Relaxed surfaces of BP (P63mc)

Miller indices refer to the conventional cell with roughly a = 3.2 Å, c = 5.3 Å. A slab's termination, or an adsorbate's site, needn't be the most stable one. Unless it was free, the lattice is the bulk crystal's, which may come from another functional.

A (10-10) slab (12 B and 12 P atoms), relaxed in r2SCAN:
24
Lattice="3.1914 0 0 0 5.2952 0 0 0 28.3804" pbc="T T F"
P 1.596 1.951 6.814
B 1.596 0.158 7.155
B 0 2.625 7.71
P 0 4.588 7.7
B 0 0.004 9.597
P 0 1.976 9.579
B 1.596 2.634 10.506
P 1.596 4.616 10.502
B 1.596 5.289 12.347
P 1.596 1.972 12.351
B 0 2.638 13.272
P 0 4.619 13.266
P 0 1.972 15.115
B 0 5.285 15.109
B 1.596 2.641 16.033
P 1.596 4.62 16.03
P 1.596 1.969 17.879
B 1.596 5.282 17.874
B 0 2.652 18.784
P 0 4.623 18.802
P 0 1.94 20.68
B 0 5.273 20.67
B 1.596 2.806 21.225
P 1.596 4.598 21.566

A (11-20) slab (14 B and 14 P atoms), relaxed in r2SCAN:
28
Lattice="5.2952 0 0 0 5.5277 0 0 0 23.2142" pbc="T T F"
P 4.577 1.819 6.765
P 1.93 3.709 6.765
B 2.77 2.054 7.136
B 0.122 3.473 7.136
P 1.951 0.9 8.404
B 5.288 0.922 8.396
B 2.64 4.606 8.396
P 4.599 4.627 8.404
B 2.641 1.846 10.015
P 4.618 1.839 10.004
P 1.971 3.688 10.004
B 5.289 3.681 10.015
P 1.968 0.917 11.607
B 5.282 0.927 11.607
B 2.634 4.601 11.607
P 4.615 4.611 11.607
B 2.641 1.846 13.2
P 4.618 1.839 13.21
P 1.971 3.688 13.21
B 5.289 3.681 13.2
P 1.951 0.9 14.81
B 5.288 0.922 14.818
B 2.64 4.606 14.818
P 4.599 4.627 14.81
B 2.77 2.054 16.078
B 0.122 3.473 16.078
P 4.577 1.819 16.449
P 1.93 3.709 16.449

A (21-30) slab (20 B and 20 P atoms), relaxed in r2SCAN:
40
Lattice="5.2952 0 0 0 8.4436 0 0 0 23.3899" pbc="T T F"
P 1.933 6.642 6.747
P 4.575 4.789 7.118
B 0.132 6.479 7.157
B 2.767 5.091 7.439
P 1.94 1.209 7.859
B 0.142 1.093 8.192
B 2.623 7.846 8.17
P 4.578 7.849 8.163
P 1.952 4.198 8.907
B 5.288 4.218 8.888
B 2.639 2.408 9.244
P 4.603 2.43 9.246
P 1.97 7.235 9.936
B 5.292 7.225 9.958
B 2.637 5.432 10.31
P 4.615 5.418 10.299
P 1.969 1.808 10.995
B 5.288 1.813 11.003
P 4.611 0.004 11.337
B 2.631 8.438 11.338
P 1.964 4.821 12.053
B 5.279 4.83 12.052
B 2.64 3.011 12.387
P 4.616 3.017 12.395
B 5.285 7.837 13.08
P 1.967 7.851 13.091
B 2.645 6.043 13.432
P 4.617 6.034 13.453
P 1.955 2.395 14.144
B 5.286 2.417 14.146
B 2.64 0.607 14.502
P 4.599 0.627 14.483
B 2.789 3.732 15.198
P 1.93 5.419 15.227
B 5.27 5.423 15.22
P 4.587 3.616 15.53
B 0.119 8.178 15.951
B 2.779 6.79 16.233
P 1.927 0.036 16.272
P 4.581 6.627 16.643
